Relaxed structures: P-4m2 Ga2AsP(001) [zincblende (100)] on F-43m BN(100)

4 cells of Ga2AsP(001) on 10 of BN(100), with [100] along [02-1]; the film is strained by +3.2% and +3.2% in the plane and −2.8% along its normal. The learned potential PET-MAD placed the film on the substrate, for up to three pairs of terminations. DFT then relaxed up to 6 Å on each side of the interface, with the rest of the substrate held and the rest of the film rigid, and the same atoms of each slab alone.

The strained slab of P-4m2 Ga2AsP(001) [zincblende (100)] alone (16 As, 32 Ga and 16 P atoms), relaxed in r2SCAN+rVV10:
64
Lattice="-2.5531 7.6592 0 -7.6592 -2.5531 0 0 0 33.6" pbc="T T F"
Ga -8.243 0.39 7.073
Ga -5.69 5.496 7.073
P -7.548 -1.694 7.205
P -3.831 -0.079 7.205
P -8.937 2.474 7.205
P -4.995 3.413 7.205
Ga -5.689 -0.886 8.606
Ga -1.86 0.39 8.606
Ga -6.966 2.943 8.606
Ga -3.136 4.22 8.605
As -6.315 1.033 10.032
As -2.509 2.301 10.031
As -7.615 4.854 10.031
As -3.762 6.139 10.031
Ga -8.241 0.391 11.422
Ga -4.412 1.667 11.439
Ga -9.518 4.22 11.439
Ga -5.688 5.497 11.422
P -7.602 -1.524 12.735
P -3.772 -0.247 12.735
P -8.879 2.306 12.735
P -5.049 3.582 12.735
Ga -5.687 -0.886 14.04
Ga -1.858 0.391 14.04
Ga -6.964 2.944 14.04
Ga -3.134 4.22 14.04
As -6.325 1.029 15.44
As -2.496 2.306 15.44
As -7.602 4.859 15.44
As -3.772 6.135 15.44
Ga -8.24 0.391 16.839
Ga -4.411 1.667 16.839
Ga -9.517 4.22 16.839
Ga -5.687 5.497 16.839
P -7.602 -1.524 18.144
P -3.772 -0.247 18.144
P -8.879 2.306 18.144
P -5.049 3.582 18.144
Ga -5.687 -0.886 19.448
Ga -1.858 0.391 19.448
Ga -6.964 2.944 19.448
Ga -3.134 4.22 19.448
As -6.325 1.029 20.848
As -2.496 2.306 20.848
As -7.602 4.859 20.848
As -3.772 6.135 20.848
Ga -8.24 0.391 22.247
Ga -4.411 1.667 22.247
Ga -9.517 4.22 22.247
Ga -5.687 5.497 22.247
P -7.599 -1.525 23.545
P -3.77 -0.245 23.544
P -8.876 2.308 23.544
P -5.046 3.582 23.545
Ga -5.685 -0.883 24.884
Ga -1.856 0.394 24.886
Ga -6.962 2.947 24.886
Ga -3.132 4.224 24.884
As -6.585 0.944 26.375
As -2.237 2.394 26.375
As -7.344 4.947 26.375
As -4.032 6.05 26.375
Ga -4.412 1.669 26.458
Ga -9.518 4.222 26.458

The interface (16 As, 80 B, 32 Ga, 80 N and 16 P atoms), relaxed in r2SCAN+rVV10:
224
Lattice="-2.5531 7.6592 0 -7.6592 -2.5531 0 0 0 48" pbc="T T F"
B -5.109 0.002 6.601
B -0.003 0.002 6.601
B -7.662 2.555 6.601
B -2.556 2.555 6.601
B -5.109 5.108 6.601
N -7.661 -1.284 6.985
N -5.107 -1.267 6.982
N -7.66 1.286 6.982
N -5.107 1.27 6.985
N -2.554 1.286 6.982
N -7.661 3.823 6.985
N -5.107 3.839 6.982
N -2.554 3.823 6.985
N -5.107 6.376 6.985
N -2.554 6.392 6.982
B -6.383 -1.276 7.889
B -3.828 -1.276 7.89
B -6.382 1.277 7.89
B -3.83 1.277 7.889
B -1.276 1.277 7.89
B -8.935 3.831 7.89
B -6.383 3.83 7.889
B -3.828 3.83 7.89
B -1.277 3.83 7.889
B -3.83 6.383 7.889
N -6.395 0 8.797
N -3.817 0 8.797
N -1.289 0 8.797
N -8.948 2.553 8.797
N -6.37 2.553 8.797
N -3.842 2.553 8.797
N -1.264 2.553 8.797
N -8.923 5.106 8.797
N -6.395 5.106 8.797
N -3.817 5.106 8.797
B -7.658 0.001 9.704
B -5.106 0 9.704
B -2.552 0.001 9.704
B 0 0 9.704
B -7.659 2.553 9.704
B -5.105 2.554 9.704
B -2.553 2.553 9.704
B -7.658 5.107 9.704
B -5.106 5.106 9.704
B -2.552 5.107 9.704
N -7.659 -1.276 10.593
N -5.106 -1.276 10.593
N -7.659 1.276 10.593
N -5.106 1.277 10.593
N -2.553 1.276 10.593
N -7.659 3.83 10.593
N -5.106 3.83 10.593
N -2.553 3.83 10.593
N -5.106 6.383 10.593
N -2.553 6.383 10.593
B -6.383 -1.276 11.496
B -3.83 -1.276 11.496
B -6.383 1.276 11.496
B -3.83 1.276 11.496
B -1.276 1.277 11.496
B -8.936 3.83 11.496
B -6.383 3.83 11.496
B -3.83 3.83 11.496
B -1.276 3.83 11.496
B -3.83 6.383 11.496
N -6.383 0 12.399
N -3.83 0 12.399
N -1.276 0 12.399
N -8.936 2.553 12.399
N -6.383 2.553 12.399
N -3.83 2.553 12.399
N -1.276 2.553 12.399
N -8.936 5.106 12.399
N -6.383 5.106 12.399
N -3.83 5.106 12.399
B -7.659 0 13.301
B -5.106 0 13.301
B -2.553 0 13.301
B 0 0 13.301
B -7.659 2.553 13.301
B -5.106 2.553 13.301
B -2.553 2.553 13.301
B -7.659 5.106 13.301
B -5.106 5.106 13.301
B -2.553 5.106 13.301
N -7.659 -1.276 14.204
N -5.106 -1.276 14.204
N -7.659 1.276 14.204
N -5.106 1.277 14.204
N -2.553 1.276 14.204
N -7.659 3.83 14.204
N -5.106 3.83 14.204
N -2.553 3.83 14.204
N -5.106 6.383 14.204
N -2.553 6.383 14.204
B -6.383 -1.276 15.107
B -3.83 -1.276 15.107
B -6.383 1.276 15.107
B -3.83 1.276 15.107
B -1.276 1.277 15.107
B -8.936 3.83 15.107
B -6.383 3.83 15.107
B -3.83 3.83 15.107
B -1.276 3.83 15.107
B -3.83 6.383 15.107
N -6.383 0 16.009
N -3.83 0 16.009
N -1.276 0 16.009
N -8.936 2.553 16.009
N -6.383 2.553 16.009
N -3.83 2.553 16.009
N -1.276 2.553 16.009
N -8.936 5.106 16.009
N -6.383 5.106 16.009
N -3.83 5.106 16.009
B -7.667 -0.002 16.919
B -5.101 -0.012 16.907
B -2.551 -0.006 16.918
B -0.002 0.004 16.916
B -7.665 2.554 16.904
B -5.102 2.55 16.902
B -2.547 2.555 16.916
B -7.664 5.107 16.912
B -5.108 5.114 16.899
B -2.549 5.113 16.913
N -7.663 -1.292 17.848
N -5.102 -1.278 17.812
N -7.675 1.285 17.797
N -5.091 1.261 17.798
N -7.67 3.82 17.801
N -5.107 3.839 17.785
N -2.547 3.807 17.814
N -5.111 6.38 17.805
N -2.554 6.415 17.812
N -2.541 1.296 17.852
B -6.338 -1.262 18.747
B -6.394 1.237 18.671
B -3.837 1.213 18.724
B -8.919 1.317 18.747
B -8.931 3.808 18.725
B -6.39 3.853 18.696
B -3.845 3.897 18.665
B -3.854 6.367 18.701
B -1.261 1.285 18.766
B -6.388 6.356 18.752
N -6.39 0.02 19.546
N -6.379 2.531 19.522
N -3.817 5.114 19.518
N -3.783 -0.019 19.613
N -9.005 2.564 19.624
N -6.414 5.08 19.605
N -1.332 -0.007 19.705
N -3.883 2.578 19.679
N -1.182 2.606 19.749
N -8.834 5.089 19.679
B -5.189 2.569 20.047
B -2.619 5.135 20.221
B -2.623 0.029 20.348
B -7.502 0.045 20.363
B -7.556 4.867 20.362
Ga -2.587 2.8 21.123
Ga -10.129 5.025 21.102
As -7.382 3.549 22.09
As -6.935 -0.493 22.291
As -3.28 5.043 22.284
As -2.684 0.764 22.387
Ga -4.753 0.346 23.6
Ga -5.743 4.383 23.582
Ga -9.159 3.08 23.772
Ga -0.874 1.608 23.975
P -5.153 2.372 24.925
P -6.417 6.215 25.005
P -1.288 3.639 25.135
P -2.548 7.391 25.121
Ga -3.25 2.977 26.345
Ga -7 1.71 26.364
Ga -8.301 5.538 26.37
Ga -4.499 6.803 26.367
As -6.399 -0.21 27.762
As -2.57 1.067 27.762
As -7.676 3.62 27.762
As -3.846 4.896 27.762
Ga -4.484 0.428 29.161
Ga -0.655 1.705 29.161
Ga -5.761 4.258 29.161
Ga -1.931 5.534 29.161
P -5.123 2.343 30.466
P -1.293 3.62 30.466
P -6.399 6.173 30.466
P -2.57 7.449 30.466
Ga -7.037 1.705 31.77
Ga -3.208 2.981 31.77
Ga -8.314 5.534 31.77
Ga -4.484 6.811 31.77
As -6.399 -0.21 33.17
As -2.57 1.067 33.17
As -7.676 3.62 33.17
As -3.846 4.896 33.17
Ga -4.484 0.428 34.569
Ga -0.655 1.705 34.569
Ga -5.761 4.258 34.569
Ga -1.931 5.534 34.569
P -5.123 2.343 35.874
P -1.293 3.62 35.874
P -6.399 6.173 35.874
P -2.57 7.449 35.874
Ga -7.037 1.705 37.179
Ga -3.208 2.981 37.179
Ga -8.314 5.534 37.179
Ga -4.484 6.811 37.179
As -6.393 -0.215 38.562
As -2.569 1.076 38.564
As -7.675 3.629 38.564
As -3.84 4.891 38.562
Ga -4.482 0.432 39.988
Ga -0.652 1.71 39.984
Ga -5.758 4.263 39.984
Ga -1.929 5.538 39.988
P -4.957 2.402 41.377
P -1.458 3.564 41.378
P -10.064 4.955 41.377
P -6.564 6.117 41.378
Ga -7.038 1.71 41.466
Ga -4.485 6.816 41.466

The strained slab of P-4m2 Ga2AsP(001) [zincblende (100)] alone (16 As, 32 Ga and 16 P atoms), relaxed in r2SCAN+rVV10:
64
Lattice="-2.5531 7.6592 0 -7.6592 -2.5531 0 0 0 33.6" pbc="T T F"
Ga -2.972 2.95 7.073
Ga -8.078 5.503 7.072
As -6.251 0.027 7.207
As -2.244 0.768 7.207
As -7.349 3.321 7.206
As -3.698 5.133 7.208
Ga -8.077 -0.879 8.717
Ga -4.247 0.397 8.717
Ga -9.353 2.951 8.717
Ga -5.524 4.227 8.717
P -8.716 1.035 10.047
P -4.883 2.313 10.048
P -9.99 4.866 10.048
P -6.163 6.141 10.047
Ga -6.8 1.675 11.349
Ga -4.247 6.781 11.35
Ga -2.97 2.951 11.353
Ga -8.076 5.504 11.352
As -6.161 -0.24 12.75
As -2.331 1.036 12.75
As -7.437 3.59 12.75
As -3.608 4.866 12.75
Ga -8.075 -0.878 14.149
Ga -4.246 0.398 14.149
Ga -9.352 2.951 14.149
Ga -5.522 4.228 14.149
P -8.714 1.036 15.454
P -4.884 2.313 15.454
P -9.99 4.866 15.454
P -6.161 6.143 15.454
Ga -6.799 1.675 16.759
Ga -2.969 2.951 16.759
Ga -8.075 5.504 16.759
Ga -4.246 6.781 16.759
As -6.161 -0.24 18.158
As -2.331 1.036 18.158
As -7.437 3.59 18.158
As -3.608 4.866 18.158
Ga -8.075 -0.878 19.558
Ga -4.246 0.398 19.558
Ga -9.352 2.951 19.558
Ga -5.522 4.228 19.558
P -8.714 1.036 20.862
P -4.884 2.313 20.862
P -9.99 4.866 20.862
P -6.161 6.143 20.862
Ga -6.799 1.675 22.167
Ga -2.969 2.951 22.167
Ga -8.075 5.504 22.167
Ga -4.246 6.781 22.167
As -6.155 -0.246 23.55
As -2.33 1.046 23.552
As -7.437 3.599 23.552
As -3.602 4.861 23.55
Ga -8.073 -0.873 24.973
Ga -4.244 0.402 24.976
Ga -9.35 2.955 24.976
Ga -5.52 4.233 24.973
P -4.719 2.372 26.365
P -1.219 3.534 26.366
P -9.825 4.925 26.365
P -6.325 6.087 26.366
Ga -6.8 1.68 26.454
Ga -4.247 6.786 26.454
